Relaxed structures from a DFT study of vanadium on W's site beside a vacancy of Se in free-standing monolayer 2H-WSe2

They can include metastable forms and reference structures, such as a clean host or a free molecule. Learned potentials proposed many of the starting structures, and made any amorphous part.

A slab (Se71VW35, charge -1), relaxed in rev-vdW-DF2:
107
Lattice="19.8263 0 0 -9.9132 17.1701 0 0 0 19" pbc="T T F"
Se 0 1.851 7.723
Se 3.277 1.932 7.842
Se 16.548 1.931 7.841
Se -1.658 4.746 7.835
Se 1.659 4.747 7.835
Se -8.307 16.224 7.847
Se 8.307 16.223 7.847
Se 6.6 1.913 7.896
Se 9.913 1.913 7.912
Se 13.226 1.913 7.896
Se 4.957 4.77 7.893
Se 8.26 4.769 7.917
Se 11.566 4.769 7.916
Se 14.869 4.77 7.893
Se -3.306 7.625 7.892
Se 0 7.637 7.87
Se 3.307 7.625 7.892
Se 6.609 7.63 7.914
Se 9.913 7.629 7.92
Se 13.217 7.63 7.913
Se -4.959 10.491 7.906
Se -1.655 10.495 7.895
Se 1.655 10.495 7.895
Se 4.959 10.491 7.906
Se 8.261 10.49 7.911
Se 11.566 10.49 7.911
Se 9.913 13.347 7.883
Se -6.614 13.354 7.886
Se -3.307 13.356 7.896
Se 0 13.358 7.898
Se 3.307 13.356 7.896
Se 6.614 13.355 7.886
Se -4.963 16.218 7.872
Se -1.654 16.221 7.899
Se 1.654 16.221 7.899
Se 4.963 16.218 7.872
V 0 0.079 9.429
W 3.268 0.023 9.513
W 16.558 0.023 9.512
W -1.53 2.817 9.457
W 1.529 2.819 9.457
W 0 5.695 9.515
W 6.592 0.002 9.569
W 9.913 0 9.583
W 13.235 0.002 9.568
W 4.923 2.861 9.559
W 8.249 2.857 9.59
W 11.577 2.857 9.59
W 14.903 2.861 9.559
W -3.285 5.702 9.558
W 3.285 5.702 9.558
W 6.598 5.719 9.589
W 9.913 5.72 9.599
W 13.228 5.719 9.589
W -4.947 8.579 9.586
W -1.649 8.576 9.565
W 1.649 8.576 9.565
W 4.948 8.579 9.586
W 8.258 8.585 9.596
W 11.568 8.585 9.596
W -3.305 11.448 9.579
W 0 11.446 9.575
W 3.305 11.448 9.579
W -6.609 11.457 9.583
W 6.609 11.457 9.584
W 9.913 11.454 9.583
W -8.272 14.325 9.55
W -4.969 14.317 9.565
W -1.655 14.311 9.577
W 1.656 14.311 9.577
W 4.969 14.318 9.565
W 8.272 14.325 9.55
Se -8.359 16.328 11.145
Se 8.359 16.328 11.144
Se 3.167 1.913 11.185
Se 16.658 1.913 11.186
Se -1.588 4.675 11.194
Se 1.587 4.676 11.195
Se -3.283 7.603 11.25
Se 0 7.589 11.225
Se -6.628 13.388 11.249
Se 6.628 13.388 11.249
Se 9.913 13.386 11.245
Se -5.011 16.241 11.226
Se 5.01 16.242 11.226
Se 6.566 1.904 11.253
Se 9.913 1.905 11.266
Se 13.26 1.904 11.252
Se 4.924 4.753 11.252
Se 8.249 4.763 11.273
Se 11.576 4.763 11.272
Se 14.901 4.754 11.251
Se 3.283 7.603 11.25
Se 6.597 7.627 11.271
Se 9.913 7.632 11.277
Se 13.229 7.627 11.27
Se -4.954 10.495 11.262
Se -1.65 10.483 11.252
Se 1.65 10.483 11.252
Se 4.954 10.496 11.262
Se 8.26 10.506 11.267
Se 11.567 10.505 11.268
Se -3.317 13.365 11.252
Se 0 13.356 11.255
Se 3.317 13.365 11.252
Se -1.668 16.221 11.255
Se 1.668 16.221 11.254

A slab (Se71VW35, charge -2, net moment 1 μB), relaxed in rev-vdW-DF2:
107
Lattice="19.8263 0 0 -9.9132 17.1701 0 0 0 19" pbc="T T F"
Se -0.002 1.83 7.722
Se -1.655 4.766 7.826
Se 1.655 4.764 7.827
Se -8.268 16.195 7.815
Se 8.268 16.196 7.815
Se 3.261 1.936 7.856
Se 6.595 1.912 7.902
Se 9.914 1.912 7.922
Se 13.232 1.912 7.903
Se 16.564 1.935 7.857
Se 4.951 4.767 7.899
Se 8.257 4.765 7.926
Se 11.569 4.765 7.926
Se 14.875 4.767 7.9
Se -3.304 7.627 7.892
Se 3.304 7.627 7.892
Se 6.606 7.625 7.916
Se 9.913 7.622 7.925
Se 13.221 7.625 7.916
Se 0 7.656 7.861
Se -4.954 10.487 7.905
Se -1.654 10.503 7.893
Se 1.654 10.503 7.893
Se 4.954 10.487 7.905
Se 8.257 10.482 7.908
Se 11.569 10.482 7.907
Se -6.602 13.343 7.876
Se 6.602 13.344 7.877
Se 9.913 13.337 7.87
Se -3.303 13.358 7.896
Se 0 13.363 7.9
Se 3.304 13.358 7.896
Se -4.959 16.22 7.871
Se -1.653 16.223 7.905
Se 1.653 16.224 7.905
Se 4.959 16.221 7.872
V -9.911 17.163 9.38
W 3.271 0.011 9.51
W 16.556 0.011 9.512
W -1.485 2.87 9.461
W 1.482 2.868 9.461
W 0 5.725 9.51
W -8.261 14.312 9.532
W 8.261 14.312 9.532
W 6.592 -0.001 9.573
W 9.913 -0.001 9.591
W 13.235 -0.001 9.575
W 4.918 2.859 9.561
W 8.245 2.853 9.598
W 11.581 2.853 9.599
W 14.908 2.86 9.563
W -3.276 5.708 9.56
W 3.276 5.707 9.559
W 6.593 5.718 9.594
W 9.913 5.716 9.606
W 13.233 5.718 9.595
W -4.944 8.579 9.587
W -1.647 8.586 9.563
W 1.647 8.586 9.563
W 4.944 8.579 9.587
W 8.256 8.582 9.597
W 11.571 8.581 9.597
W 9.913 11.447 9.574
W -6.605 11.452 9.579
W -3.303 11.451 9.578
W 0 11.451 9.575
W 3.303 11.451 9.579
W 6.604 11.452 9.579
W -4.966 14.315 9.562
W -1.655 14.313 9.58
W 1.655 14.313 9.58
W 4.966 14.315 9.563
Se -8.36 16.305 11.133
Se 8.363 16.305 11.134
Se 3.137 1.92 11.17
Se 16.69 1.921 11.171
Se -1.571 4.703 11.21
Se 1.571 4.701 11.21
Se 0 7.606 11.226
Se -6.629 13.384 11.242
Se 6.629 13.384 11.243
Se 9.913 13.384 11.225
Se -5.013 16.238 11.227
Se 5.013 16.238 11.228
Se 6.557 1.901 11.259
Se 9.913 1.904 11.273
Se 13.268 1.902 11.261
Se 4.914 4.751 11.253
Se 8.246 4.761 11.277
Se 11.58 4.762 11.278
Se 14.912 4.752 11.254
Se -3.278 7.608 11.25
Se 3.278 7.607 11.25
Se 6.594 7.627 11.273
Se 9.913 7.631 11.278
Se 13.233 7.628 11.273
Se -4.952 10.496 11.261
Se -1.65 10.489 11.252
Se 1.65 10.489 11.252
Se 4.952 10.496 11.261
Se 8.26 10.505 11.262
Se 11.567 10.505 11.263
Se -3.319 13.366 11.253
Se 0 13.358 11.258
Se 3.318 13.366 11.253
Se -1.669 16.22 11.261
Se 1.669 16.22 11.261
